Relaxed point defects in LaCuOS (P4/nmm)

Each is one defect in a periodic cell, named by the atoms that it adds and removes. Nearby atoms may have rearranged, and its site needn't be the most stable one. Unless it was free, the lattice is the bulk crystal's, which may come from another functional.

One O vacancy (Cu16La16O15S16, charge +2), loosely relaxed in r2SCAN:
63
Lattice="-7.9585 -7.9585 0 7.9585 -7.9585 0 0 -7.9585 8.5369" pbc="T T T"
Cu -2.979 -12.941 0.011
Cu 1.004 -12.932 0.005
Cu 2.984 -10.988 0.014
Cu -4.975 -10.901 0.012
Cu -6.954 -8.955 0.004
Cu -2.99 -8.96 0.005
Cu 0.993 -8.946 0.003
Cu 4.979 -8.946 0.01
Cu 2.986 -6.964 0.019
Cu -2.99 -4.969 0.005
Cu 0.993 -4.982 0.004
S -0.997 -12.932 1.342
S -0.984 -8.953 1.343
S 6.962 -8.954 1.342
S -0.984 -4.977 1.342
S 2.987 -12.976 1.376
S 2.987 -8.98 1.35
S -4.973 -8.912 1.376
S 2.987 -4.947 1.351
La 0.852 -14.921 2.843
La -2.842 -6.965 2.844
La -3.016 -14.923 2.977
La 1.016 -10.953 3.015
La 4.956 -10.951 3.014
La -6.949 -10.937 3.015
La -3.004 -10.934 3.018
La 1.033 -6.965 2.978
O -0.997 -14.925 4.204
O -0.995 -6.965 4.201
O 1.135 -16.773 4.264
O 1.135 -13.074 4.264
O 4.834 -13.07 4.268
O -6.963 -12.93 4.267
O -2.979 -12.928 4.265
O -4.979 -10.943 4.325
O -0.995 -10.945 4.267
O 2.983 -10.946 4.323
O 6.96 -10.943 4.268
O 0.993 -8.96 4.266
O 4.98 -8.959 4.266
O -3.124 -8.817 4.268
O 2.986 -6.966 4.266
La -0.986 -16.89 5.514
La -0.987 -12.959 5.512
La 6.957 -12.957 5.509
La -1.004 -8.931 5.511
La -4.973 -12.97 5.557
La 2.984 -8.922 5.554
La 2.984 -17.048 5.691
La 2.98 -12.795 5.691
S -2.986 -18.896 7.19
S 0.991 -18.91 7.189
S -6.992 -14.922 7.181
S -2.959 -14.923 7.187
S 1.044 -14.923 7.154
S 4.929 -14.922 7.156
S -2.986 -10.949 7.19
S 0.989 -10.935 7.189
Cu -0.997 -18.901 8.527
Cu -4.977 -14.924 8.502
Cu -0.943 -14.924 8.5
Cu 6.919 -14.922 8.504
Cu -0.998 -10.945 8.529

One O vacancy (Cu16La16O15S16, charge +1, atomic moments summing to 0.4 μB), relaxed in r2SCAN:
63
Lattice="-7.9585 -7.9585 0 7.9585 -7.9585 0 0 -7.9585 8.5369" pbc="T T T"
Cu -2.977 -12.941 0.011
Cu 1.007 -12.929 0.005
Cu 2.984 -10.969 0.001
Cu -4.975 -10.919 0.001
Cu -6.951 -8.957 0.004
Cu -2.988 -8.958 0.007
Cu 0.994 -8.946 0
Cu 4.981 -8.946 0.01
Cu 2.984 -6.964 0.005
Cu -2.988 -4.97 0.007
Cu 0.994 -4.981 0
S -0.988 -12.932 1.347
S -0.988 -8.951 1.348
S 2.989 -8.965 1.348
S 6.97 -8.957 1.347
S -0.989 -4.978 1.348
S 2.989 -4.963 1.348
S 2.991 -12.957 1.374
S -4.968 -8.93 1.374
La 0.912 -14.924 2.914
La -2.903 -6.965 2.922
La -3.002 -14.923 2.986
La 1.006 -10.951 3.01
La 4.964 -10.951 3.011
La -6.955 -10.938 3.009
La -2.992 -10.937 3.011
La 1.01 -6.965 2.988
O -0.996 -14.924 4.234
O -0.995 -6.965 4.241
O 1.068 -16.841 4.267
O 1.068 -13.006 4.267
O 4.903 -13.005 4.266
O -2.984 -12.933 4.265
O -4.976 -10.944 4.291
O -0.995 -10.945 4.264
O 2.983 -10.944 4.292
O 6.962 -10.944 4.264
O 0.995 -8.956 4.267
O 4.975 -8.955 4.265
O -3.054 -8.884 4.266
O 2.983 -6.964 4.265
O 0.994 -4.974 4.267
La -0.99 -16.904 5.519
La -4.977 -12.948 5.543
La -0.991 -12.944 5.518
La 6.956 -12.943 5.521
La -1.002 -8.946 5.521
La 2.983 -8.939 5.543
La 2.981 -16.995 5.612
La 2.98 -12.851 5.613
S -2.988 -18.9 7.184
S 0.991 -18.9 7.186
S -6.978 -14.922 7.185
S -2.973 -14.922 7.187
S 1.023 -14.923 7.156
S 4.948 -14.923 7.16
S -2.988 -10.945 7.184
S 0.991 -10.944 7.186
Cu -1 -18.9 8.529
Cu -4.977 -14.923 8.516
Cu -0.962 -14.923 8.506
Cu 6.936 -14.923 8.524
Cu -1 -10.946 8.528

One S vacancy (Cu16La16O16S15, charge +2), relaxed in r2SCAN:
63
Lattice="-7.9585 -7.9585 0 7.9585 -7.9585 0 0 -7.9585 8.5369" pbc="T T T"
Cu -2.871 -12.92 0.002
Cu -3.088 -8.974 0.01
Cu 5.089 -8.965 0.002
Cu -3.091 -4.958 0.009
Cu 0.996 -9.384 0.181
Cu -1.428 -6.964 0.171
Cu 3.414 -6.963 0.172
Cu 0.996 -4.544 0.181
S -0.965 -8.926 1.22
S 2.962 -8.929 1.217
S -0.965 -5.003 1.22
S 2.962 -4.998 1.218
S -0.963 -12.958 1.382
S 2.961 -12.96 1.383
S -4.996 -8.927 1.383
S 6.995 -8.93 1.384
La 0.998 -6.965 2.923
La -2.932 -14.922 3.034
La 0.995 -10.994 3.036
La -6.962 -10.892 3.037
La -2.984 -10.943 2.961
La 4.973 -10.946 2.96
La -3.034 -6.964 3.039
La 0.995 -14.925 3.099
O -2.983 -12.92 4.236
O 4.974 -12.921 4.239
O -4.962 -10.944 4.237
O -1.008 -10.942 4.235
O 2.996 -10.943 4.236
O 6.951 -10.943 4.234
O -2.982 -8.966 4.238
O 0.997 -8.955 4.204
O 4.975 -8.966 4.233
O -0.997 -6.964 4.203
O 2.985 -6.963 4.201
O 0.997 -4.973 4.203
O 0.996 -16.9 4.391
O -0.983 -14.923 4.388
O 2.969 -14.924 4.388
O 0.994 -12.945 4.385
La -1.062 -16.977 5.542
La 3.05 -16.977 5.542
La -4.996 -12.954 5.488
La 6.983 -12.952 5.487
La -1.061 -12.868 5.54
La 3.046 -12.869 5.541
La -0.975 -8.933 5.489
La 2.964 -8.933 5.487
S 0.993 -18.937 7.104
S -3.025 -14.923 7.1
S 5.01 -14.923 7.102
S 0.993 -10.908 7.103
S -2.987 -18.904 7.18
S -6.966 -14.924 7.166
S -2.986 -10.943 7.181
Cu 0.998 -20.902 8.529
Cu -1.008 -19.012 8.519
Cu 2.994 -19.019 8.516
Cu -4.965 -18.785 8.515
Cu -6.961 -16.903 8.531
Cu -4.978 -14.923 8.519
Cu 6.97 -14.923 8.518
Cu -1.007 -10.832 8.517

One S vacancy (Cu16La16O16S15, charge -2), relaxed in r2SCAN:
63
Lattice="-7.9585 -7.9585 0 7.9585 -7.9585 0 0 -7.9585 8.5369" pbc="T T T"
Cu 1.007 -12.849 0.029
Cu -0.991 -10.877 0.047
Cu 2.976 -10.909 0.029
Cu -2.976 -8.943 0.015
Cu 4.963 -8.938 0.025
Cu -2.977 -4.986 0.019
Cu 4.967 -4.992 0.025
Cu -0.993 -3.049 0.047
Cu 2.981 -3.017 0.032
Cu 1.011 -1.077 0.028
Cu -0.931 -14.923 0.055
Cu -5.043 -6.965 0.053
S -0.952 -12.917 1.377
S 2.966 -12.93 1.385
S -4.995 -8.957 1.388
S 7.008 -8.972 1.377
S -1.107 -8.943 1.436
S -1.097 -4.992 1.429
S 3.124 -9.003 1.462
S 3.122 -4.933 1.459
La 1.001 -6.967 2.911
La -3 -14.925 2.989
La 0.993 -14.925 3.038
La 1.002 -10.953 3.022
La 4.972 -10.952 3.016
La -6.958 -10.939 3.021
La -2.984 -10.939 3.02
La -2.967 -6.967 3.005
O 2.967 -6.967 4.242
O -0.987 -18.914 4.287
O -2.995 -16.915 4.293
O 0.992 -16.898 4.309
O -1.008 -14.925 4.282
O 2.98 -14.925 4.294
O 0.992 -12.953 4.311
O -2.995 -12.936 4.293
O 4.987 -12.948 4.311
O 2.977 -10.954 4.307
O -4.983 -10.939 4.305
O -0.985 -10.935 4.291
O 0.998 -8.951 4.255
O -2.969 -8.943 4.315
O -0.966 -6.966 4.251
O 0.997 -4.983 4.254
La -4.984 -12.945 5.524
La 6.976 -12.948 5.536
La -0.981 -8.942 5.538
La 2.975 -8.946 5.525
La -1.029 -16.909 5.563
La 3.003 -16.896 5.573
La 3.002 -12.955 5.573
La -1.028 -12.942 5.561
S -2.985 -18.903 7.204
S -6.968 -14.921 7.205
S -3.179 -14.924 7.176
S 5.146 -14.925 7.195
S -2.981 -10.946 7.205
S 0.988 -18.654 7.304
S 0.99 -11.183 7.304
Cu 0.984 -16.055 7.796
Cu 0.983 -13.721 7.834
Cu -1.08 -14.915 8.278
Cu 3.042 -14.913 8.316

One S vacancy (Cu16La16O16S15, charge +1, atomic moments summing to 0.5 μB), loosely relaxed in r2SCAN:
63
Lattice="-7.9585 -7.9585 0 7.9585 -7.9585 0 0 -7.9585 8.5369" pbc="T T T"
Cu -2.962 -12.933 0.012
Cu 0.996 -12.922 0.003
Cu -2.998 -8.954 0.012
Cu 4.997 -8.953 0.013
Cu 0.992 -8.806 0.013
Cu 2.856 -6.965 0.012
Cu 0.992 -5.122 0.013
Cu -2.999 -4.973 0.013
Cu 0.997 -1.004 0.003
S -0.972 -8.928 1.289
S 2.967 -8.941 1.279
S -0.971 -5.002 1.288
S 2.967 -4.988 1.278
S -0.986 -12.935 1.352
S 2.986 -12.939 1.353
S 6.973 -8.953 1.351
S -4.971 -8.948 1.353
La -2.975 -14.925 3.005
La -6.954 -10.943 3.003
La -2.983 -10.943 2.976
La 1.001 -10.944 3.005
La 4.979 -10.945 2.975
La -2.981 -6.963 3.01
La 0.995 -6.964 2.98
La 1.004 -14.923 3.055
O -2.996 -12.928 4.243
O 4.984 -12.925 4.247
O -4.965 -10.955 4.244
O 6.962 -10.957 4.239
O -0.999 -10.932 4.239
O 2.994 -10.931 4.244
O -2.976 -8.961 4.244
O 4.961 -8.961 4.241
O 0.993 -16.912 4.325
O -0.988 -14.923 4.325
O 2.985 -14.924 4.329
O 0.995 -12.934 4.324
O 0.996 -8.954 4.263
O -0.994 -6.963 4.266
O 2.986 -6.963 4.254
O 0.994 -4.974 4.261
La -1.039 -16.955 5.524
La 3.018 -16.953 5.529
La -4.985 -12.941 5.521
La -1.036 -12.891 5.525
La 3.02 -12.894 5.53
La 6.969 -12.938 5.525
La -0.991 -8.949 5.522
La 2.976 -8.943 5.524
S -2.987 -18.902 7.176
S 0.989 -18.823 7.202
S -6.967 -14.922 7.195
S -2.917 -14.922 7.193
S 4.897 -14.923 7.199
S 0.99 -11.021 7.202
S -2.986 -10.943 7.177
Cu -4.977 -18.868 8.517
Cu -0.997 -18.912 8.53
Cu 2.981 -18.936 8.518
Cu -4.963 -14.922 8.528
Cu -0.88 -14.923 8.533
Cu 6.952 -14.923 8.526
Cu -0.996 -10.934 8.53

One S vacancy (Cu16La16O16S15, charge -1, atomic moments summing to 0.5 μB), relaxed in r2SCAN:
63
Lattice="-7.9585 -7.9585 0 7.9585 -7.9585 0 0 -7.9585 8.5369" pbc="T T T"
Cu -0.994 -14.922 0.007
Cu -2.98 -12.939 0.022
Cu 1.01 -12.875 0.029
Cu -0.992 -10.907 0.025
Cu 2.977 -10.931 0.014
Cu -2.983 -8.949 0.021
Cu 4.976 -8.947 0.022
Cu -4.998 -6.964 0.012
Cu -2.983 -4.977 0.021
Cu -0.993 -3.016 0.023
Cu 2.978 -2.994 0.014
Cu 1.01 -1.053 0.032
S -0.967 -12.929 1.366
S 2.981 -12.938 1.375
S 3.068 -8.965 1.396
S 6.992 -8.958 1.366
S -4.979 -8.949 1.376
S -1.045 -8.925 1.376
S -1.037 -5.007 1.368
S 3.065 -4.968 1.39
La 0.998 -6.965 2.943
La -2.989 -14.924 3
La 0.996 -14.923 3.037
La 1.001 -10.951 3.01
La -6.957 -10.938 3.01
La -2.984 -10.945 3.004
La 4.972 -10.944 3.004
La -2.974 -6.965 3.011
O -2.992 -16.915 4.283
O 0.996 -16.901 4.312
O -0.994 -14.924 4.305
O 2.976 -14.924 4.313
O -2.992 -12.933 4.282
O 0.996 -12.946 4.312
O 4.984 -12.936 4.288
O 6.97 -10.951 4.27
O -4.977 -10.941 4.282
O -0.988 -10.938 4.271
O 2.98 -10.948 4.283
O -2.974 -8.953 4.288
O 0.998 -8.955 4.259
O -0.978 -6.965 4.262
O 2.971 -6.965 4.253
O 0.997 -4.976 4.259
La -4.981 -12.939 5.526
La 6.971 -12.938 5.532
La -0.987 -8.951 5.532
La 2.978 -8.95 5.528
La -1.025 -16.924 5.552
La 3.007 -16.915 5.562
La -1.024 -12.924 5.551
La 3.006 -12.934 5.562
S -2.984 -18.9 7.197
S -6.973 -14.923 7.209
S -3.097 -14.922 7.162
S 5.056 -14.923 7.171
S -2.982 -10.945 7.196
S 0.992 -18.706 7.282
S 0.992 -11.143 7.283
Cu 0.981 -16.147 8.008
Cu 0.976 -13.669 8.04
Cu -1.077 -14.924 8.409
Cu 3.03 -14.921 8.448

One La vacancy (Cu16La15O16S16, charge -3), loosely relaxed in r2SCAN:
63
Lattice="-7.9585 -7.9585 0 7.9585 -7.9585 0 0 -7.9585 8.5369" pbc="T T T"
Cu -0.947 -14.919 0.019
Cu 0.998 -12.983 0.047
Cu -2.982 -12.914 0.006
Cu -2.983 -8.972 0.009
Cu 4.976 -8.971 0.005
Cu -5.027 -6.963 0.016
Cu -2.982 -4.955 0.009
Cu -6.963 -8.894 0.052
S -1.022 -12.901 1.342
S 3.019 -12.906 1.344
S -4.939 -8.979 1.343
S 6.934 -8.983 1.341
S -0.987 -8.947 1.334
S 2.987 -8.948 1.335
S -0.986 -4.98 1.334
S 2.986 -4.979 1.334
La -2.866 -14.918 2.999
La 0.991 -11.059 3.003
La -2.983 -10.942 2.966
La 4.978 -10.943 2.97
La -6.967 -10.827 3.002
La -3.103 -6.964 2.999
La 0.994 -6.962 2.972
O -2.999 -12.912 4.235
O 4.988 -12.914 4.237
O -4.957 -10.956 4.234
O 6.943 -10.958 4.233
O -1.017 -10.926 4.233
O 3.002 -10.929 4.233
O -2.968 -8.971 4.236
O 0.999 -8.956 4.233
O 4.959 -8.969 4.233
O -1.003 -6.961 4.234
O 2.989 -6.963 4.234
O 0.997 -4.969 4.235
O 0.996 -17.06 4.418
O -1.143 -14.922 4.415
O 3.131 -14.92 4.418
O 0.994 -12.785 4.416
La -0.957 -16.875 5.509
La 2.945 -16.871 5.511
La -0.956 -12.969 5.508
La 2.94 -12.969 5.514
La -4.967 -12.923 5.495
La 6.956 -12.92 5.491
La -0.999 -8.962 5.49
La 2.991 -8.963 5.495
S -2.991 -18.897 7.132
S -2.99 -10.947 7.132
S 0.991 -18.948 7.204
S -6.967 -14.921 7.157
S -3.039 -14.921 7.196
S 0.987 -14.922 7.222
S 5.02 -14.921 7.199
S 0.988 -10.891 7.205
Cu -4.961 -18.898 8.534
Cu -1.022 -18.905 8.528
Cu 2.997 -18.905 8.535
Cu 0.999 -16.945 8.536
Cu -1.041 -14.922 8.514
Cu 3.013 -14.922 8.514
Cu 0.999 -12.895 8.533
Cu -1.023 -10.939 8.529

One Cu vacancy (Cu15La16O16S16, charge -1), relaxed in r2SCAN:
63
Lattice="-7.9585 -7.9585 0 7.9585 -7.9585 0 0 -7.9585 8.5369" pbc="T T T"
Cu 1.056 -12.991 0.004
Cu -2.981 -12.931 0.004
Cu 0.995 -8.955 0.005
Cu 4.978 -8.954 0.005
Cu -6.901 -8.884 0.009
Cu -3.038 -8.894 0.004
Cu -3.033 -5.03 0.007
Cu 0.995 -4.972 0.005
S -0.994 -12.927 1.348
S -0.985 -8.957 1.349
S 6.965 -8.958 1.348
S 2.991 -12.869 1.36
S -4.968 -9.013 1.363
S 2.989 -8.932 1.356
S -0.984 -4.968 1.35
S 2.989 -4.991 1.355
La -2.982 -14.917 3.007
La 1.019 -14.918 2.958
La -6.949 -10.942 3.006
La -2.994 -10.941 3.006
La 1.011 -10.935 3.006
La 4.964 -10.934 3.006
La -3 -6.96 2.957
La 0.999 -6.959 3.01
O -0.977 -14.918 4.228
O 2.985 -14.917 4.246
O -1.013 -6.96 4.232
O -0.995 -18.896 4.265
O -2.985 -16.898 4.28
O 1.005 -16.903 4.252
O -4.973 -14.918 4.283
O -6.958 -12.936 4.282
O -2.986 -12.935 4.28
O 1.004 -12.932 4.251
O 4.967 -12.932 4.253
O -4.973 -10.956 4.299
O -0.994 -10.939 4.265
O 2.985 -10.921 4.299
O -2.988 -8.944 4.254
O 1.002 -8.941 4.281
La -0.991 -16.894 5.527
La 2.985 -16.906 5.523
La -0.992 -12.943 5.526
La 2.983 -12.928 5.523
La 6.959 -12.941 5.526
La -0.995 -8.938 5.529
La -4.973 -12.948 5.575
La 2.985 -8.929 5.575
S -2.982 -18.905 7.182
S 0.986 -18.893 7.182
S -7.024 -14.919 7.167
S -2.928 -14.919 7.168
S 1.01 -14.92 7.173
S 4.952 -14.921 7.173
S -2.981 -10.934 7.182
S 0.986 -10.946 7.183
Cu -0.997 -18.901 8.529
Cu 2.982 -18.903 8.531
Cu -0.995 -14.921 8.523
Cu 2.981 -14.922 8.531
Cu 6.96 -14.922 8.521
Cu -0.996 -10.943 8.528
Cu 2.983 -10.938 8.532

One interstitial O atom (Cu16La16O17S16, charge -2), loosely relaxed in r2SCAN:
65
Lattice="-7.9585 -7.9585 0 7.9585 -7.9585 0 0 -7.9585 8.5369" pbc="T T T"
Cu 1.023 -12.883 0.04
Cu -6.928 -8.993 0.037
Cu -2.989 -8.995 0.049
Cu 0.981 -8.908 0.019
Cu 4.999 -8.904 0.028
Cu -0.997 -6.964 0.003
Cu 0.972 -5.028 0.019
Cu 5.006 -5.029 0.024
Cu -2.995 -4.922 0.049
S 2.993 -12.325 1.191
S -4.962 -9.58 1.165
S -0.99 -12.927 1.365
S -0.98 -8.96 1.367
S 6.969 -8.96 1.362
S 2.988 -8.793 1.425
S 2.988 -5.148 1.421
S -0.985 -4.967 1.368
O -4.966 -6.979 1.844
La -2.981 -14.922 3.05
La 1.107 -14.919 2.955
La -6.937 -10.962 2.994
La -3.008 -10.958 2.992
La 1.021 -10.919 3.001
La 4.95 -10.922 2.997
La -3.092 -6.961 2.958
La 0.994 -6.964 3.057
O 1.015 -16.933 4.24
O 1.013 -12.907 4.243
O 4.955 -12.906 4.245
O -0.998 -10.942 4.248
O 6.962 -10.939 4.245
O -3.003 -8.975 4.244
O -2.994 -16.907 4.304
O -4.973 -14.923 4.348
O -1.025 -14.921 4.313
O -6.952 -12.933 4.301
O -2.994 -12.935 4.298
O -4.973 -10.976 4.297
O 2.985 -10.904 4.305
O 1.006 -8.95 4.309
O -0.967 -6.963 4.32
O 2.981 -14.92 4.502
La -0.973 -16.909 5.509
La 2.982 -16.924 5.549
La -0.975 -12.932 5.508
La 6.938 -12.927 5.51
La -1.023 -8.955 5.514
La -4.975 -12.927 5.584
La 2.981 -12.918 5.552
La 2.983 -8.955 5.595
S -2.94 -18.972 7.141
S 0.949 -18.84 7.14
S 0.945 -11.009 7.14
S -2.946 -10.877 7.144
S -6.962 -14.92 7.248
S 0.958 -14.925 7.171
S 4.99 -14.925 7.177
S -3 -14.92 7.26
Cu 2.986 -18.483 8.394
Cu -4.988 -14.853 8.449
Cu 2.986 -11.392 8.384
Cu -0.997 -18.899 8.532
Cu 2.972 -14.932 8.468
Cu 6.959 -14.922 8.536
Cu -0.996 -10.943 8.532

One interstitial O atom (Cu16La16O17S16, charge -1, atomic moments summing to 0.9 μB), loosely relaxed in r2SCAN:
65
Lattice="-7.9585 -7.9585 0 7.9585 -7.9585 0 0 -7.9585 8.5369" pbc="T T T"
Cu -2.93 -12.983 0.013
Cu 1.032 -12.862 0.015
Cu -0.997 -10.941 0.003
Cu -3.004 -9.019 0.023
Cu 0.958 -8.911 0.009
Cu 5.025 -8.91 0.014
Cu -0.998 -6.965 0.013
Cu 6.958 -6.965 0.008
Cu 0.951 -5.023 0.009
Cu -3.003 -4.906 0.017
Cu -0.996 -2.986 0.002
Cu 1.044 -1.059 0.013
S -4.964 -9.468 1.24
S 2.993 -12.431 1.253
S -0.975 -12.928 1.366
S -0.993 -8.962 1.37
S 6.983 -8.962 1.364
S 2.991 -8.832 1.386
S 2.989 -5.096 1.385
S -0.999 -4.969 1.37
O -4.965 -6.99 1.714
La -2.966 -14.924 3.035
La 1.075 -14.922 2.966
La -6.956 -10.963 3.013
La -2.991 -10.963 3.015
La 1.007 -10.92 3.02
La 4.963 -10.921 3.02
La -3.058 -6.963 2.97
La 0.978 -6.967 3.042
O -0.998 -18.899 4.273
O -2.988 -16.902 4.302
O 1.01 -16.925 4.251
O -4.975 -14.925 4.308
O -1.018 -14.923 4.313
O -6.956 -12.94 4.295
O -2.988 -12.942 4.294
O 1.007 -12.919 4.253
O 4.964 -12.918 4.258
O -4.975 -10.972 4.299
O -0.996 -10.945 4.273
O 2.984 -10.912 4.307
O -2.993 -8.968 4.256
O 1.002 -8.947 4.303
O -0.975 -6.965 4.323
O 2.982 -14.92 4.429
La -0.978 -16.909 5.529
La 2.985 -16.917 5.546
La -0.984 -12.937 5.529
La 2.982 -12.926 5.549
La 6.949 -12.931 5.533
La -1.011 -8.956 5.536
La -4.974 -12.935 5.562
La 2.983 -8.95 5.574
S -2.961 -18.958 7.162
S 0.967 -18.853 7.157
S -6.987 -14.927 7.234
S 0.971 -14.925 7.176
S 4.98 -14.924 7.179
S 0.963 -10.998 7.157
S -2.965 -10.893 7.161
S -2.985 -14.929 7.252
Cu -5.002 -14.794 8.313
Cu 2.983 -11.298 8.443
Cu 2.984 -18.558 8.453
Cu 2.977 -14.922 8.522

One interstitial S atom (Cu16La16O16S17, charge -2), loosely relaxed in r2SCAN:
65
Lattice="-7.9585 -7.9585 0 7.9585 -7.9585 0 0 -7.9585 8.5369" pbc="T T T"
Cu -2.983 -12.935 0.029
Cu 0.747 -12.935 0.026
Cu -4.985 -10.948 0.032
Cu -1.009 -10.923 0.027
Cu 2.975 -10.707 0.027
Cu -2.951 -8.956 0.049
Cu 5.005 -8.958 0.045
Cu 0.97 -8.943 0.042
Cu -4.981 -7.207 0.017
Cu -0.998 -6.984 0.033
Cu 2.973 -6.961 0.029
Cu 6.948 -6.997 0.031
Cu -2.756 -4.975 0.034
Cu 0.999 -4.979 0.04
Cu -0.997 -2.974 0.028
Cu 0.971 -1.017 0.046
S -0.993 -12.936 1.419
S -4.964 -8.954 1.415
S -0.988 -8.954 1.447
S 2.993 -8.953 1.414
S 6.968 -8.963 1.446
S -0.995 -4.977 1.417
S 2.987 -4.976 1.4
S 2.994 -12.938 2.481
La -2.96 -14.951 3.011
La -6.99 -10.921 3.016
La -2.958 -10.919 3.009
La 0.97 -6.989 3.016
La 1.026 -14.895 3.116
La 1.027 -10.978 3.116
La 4.945 -10.976 3.124
La -3.014 -6.938 3.122
O -2.962 -12.935 4.224
O -4.975 -10.925 4.226
O 2.983 -6.986 4.228
O 0.978 -4.976 4.233
O -0.988 -18.913 4.29
O -2.993 -16.904 4.288
O 1 -16.921 4.287
O -1.005 -14.921 4.282
O -1.003 -10.952 4.285
O -2.99 -8.968 4.289
O 1.001 -8.95 4.285
O -0.987 -6.96 4.289
O 2.982 -15.026 4.51
O 0.893 -12.937 4.504
O 5.075 -12.937 4.521
O 2.982 -10.846 4.511
La -4.97 -12.933 5.421
La 2.981 -16.968 5.608
La -0.999 -16.912 5.551
La -1.05 -12.939 5.604
La 2.983 -12.936 5.571
La 7.018 -12.937 5.612
La -0.997 -8.959 5.554
La 2.98 -8.902 5.608
S 0.817 -18.726 7.109
S -7.141 -15.104 7.115
S -2.82 -15.091 7.106
S -2.819 -10.781 7.103
S -3.001 -18.907 7.265
S 0.991 -14.917 7.26
S 4.959 -14.922 7.265
S 0.993 -10.956 7.259
S -4.99 -12.934 8.179

One interstitial S atom (Cu16La16O16S17, charge -1, atomic moments summing to 0.7 μB), relaxed in r2SCAN:
65
Lattice="-7.9585 -7.9585 0 7.9585 -7.9585 0 0 -7.9585 8.5369" pbc="T T T"
Cu -4.986 -10.946 0.048
Cu -1.018 -10.9 0.04
Cu -0.987 -6.995 0.043
Cu 2.972 -6.966 0.045
Cu 6.94 -7.013 0.042
Cu -0.986 -2.962 0.039
Cu -2.985 -12.937 0.06
Cu -2.939 -8.961 0.06
Cu 5.02 -8.951 0.059
Cu 0.962 -8.929 0.051
Cu 0.988 -4.98 0.076
Cu 0.963 -1.029 0.052
S -0.999 -12.936 1.427
S 2.994 -8.966 1.414
S -4.965 -8.946 1.415
S -1.011 -4.977 1.421
S 2.984 -4.977 1.412
S -0.986 -8.951 1.452
S 6.972 -8.964 1.451
S 3.007 -12.935 2.342
La -2.981 -14.929 3.045
La -6.966 -10.942 3.048
La -2.979 -10.943 3.045
La 0.993 -6.97 3.048
La 1.011 -14.912 3.09
La 1.012 -10.958 3.091
La 4.972 -10.952 3.1
La -2.987 -6.96 3.098
O -0.988 -18.909 4.302
O -2.989 -16.906 4.3
O 1.003 -16.915 4.294
O -4.976 -14.928 4.294
O -0.998 -14.919 4.289
O -6.963 -12.936 4.297
O -2.983 -12.936 4.293
O -0.997 -10.953 4.291
O -4.975 -10.945 4.294
O -2.988 -8.965 4.299
O 1.003 -8.957 4.295
O -0.988 -6.963 4.301
O 0.95 -12.935 4.449
O 2.985 -14.973 4.451
O 5.027 -12.936 4.458
O 2.985 -10.897 4.453
La -0.995 -16.909 5.563
La 2.984 -16.928 5.589
La -4.974 -12.937 5.552
La -1.01 -12.937 5.585
La 2.986 -12.936 5.617
La 6.978 -12.936 5.595
La -0.995 -8.962 5.563
La 2.984 -8.943 5.591
S 0.851 -18.762 7.127
S -7.109 -15.07 7.128
S -2.858 -15.051 7.125
S -2.858 -10.821 7.124
S -2.999 -18.906 7.265
S 0.99 -14.914 7.257
S 4.96 -14.925 7.263
S 0.992 -10.961 7.257
Cu 0.64 -20.894 8.405
Cu 2.978 -18.579 8.373
Cu -4.982 -15.252 8.374
Cu -2.682 -12.934 8.396
S -5.017 -12.937 8.474

One interstitial La atom (Cu16La17O16S16, charge +3), loosely relaxed in r2SCAN:
65
Lattice="-7.9585 -7.9585 0 7.9585 -7.9585 0 0 -7.9585 8.5369" pbc="T T T"
Cu -3.061 -12.82 0.03
Cu -1.129 -10.873 0.043
Cu 3.13 -10.835 0.018
Cu 0.998 -9.091 0.025
Cu 4.913 -9.04 0.021
Cu -1.149 -6.962 0.014
Cu 0.999 -4.969 0.018
Cu -2.897 -4.8 0.047
Cu -2.917 -9.096 0.056
Cu 1.011 -12.043 0.245
Cu 6.174 -6.94 0.212
Cu 1.039 -1.81 0.233
La 1.066 -14.886 0.325
Cu -4.054 -6.944 0.259
S -0.921 -12.973 1.243
S 7.045 -8.882 1.221
S 2.976 -12.939 1.258
S -4.989 -8.908 1.254
S -0.989 -8.954 1.356
S 2.996 -8.947 1.357
S -0.99 -4.969 1.357
S 2.995 -4.974 1.365
La -2.987 -10.944 3.019
La 4.97 -10.945 3.015
La 0.987 -6.969 2.974
La -2.997 -14.924 3.053
La -6.968 -10.952 3.063
La 0.993 -10.94 3.083
La -2.981 -6.965 3.093
La 0.989 -14.927 3.399
O -2.975 -12.923 4.245
O -4.965 -10.93 4.25
O 6.947 -10.931 4.247
O 0.99 -8.984 4.195
O 4.981 -8.967 4.245
O -1.026 -6.966 4.196
O 3.009 -6.967 4.182
O 0.99 -4.948 4.183
O 4.955 -12.918 4.265
O -1.011 -10.959 4.261
O 2.996 -10.959 4.263
O -3.003 -8.971 4.266
O 0.99 -16.943 4.391
O -1.032 -14.926 4.382
O 3.002 -14.925 4.408
O 0.99 -12.911 4.404
La -4.964 -12.922 5.465
La 6.943 -12.916 5.476
La -1.017 -8.973 5.484
La 2.992 -8.966 5.475
La 3.008 -16.951 5.616
La -1.039 -16.949 5.605
La -1.042 -12.905 5.608
La 3.01 -12.901 5.618
S 0.98 -6.969 6.396
S 0.991 -18.825 6.977
S -2.917 -14.924 6.966
S 4.854 -14.919 7.032
S 0.992 -11.054 7.03
S -2.98 -18.902 7.133
S -2.973 -10.929 7.131
S 0.946 -14.954 7.257
Cu 2.978 -14.922 8.531
Cu 3.103 -11.059 8.53
Cu -1.069 -11.014 8.536
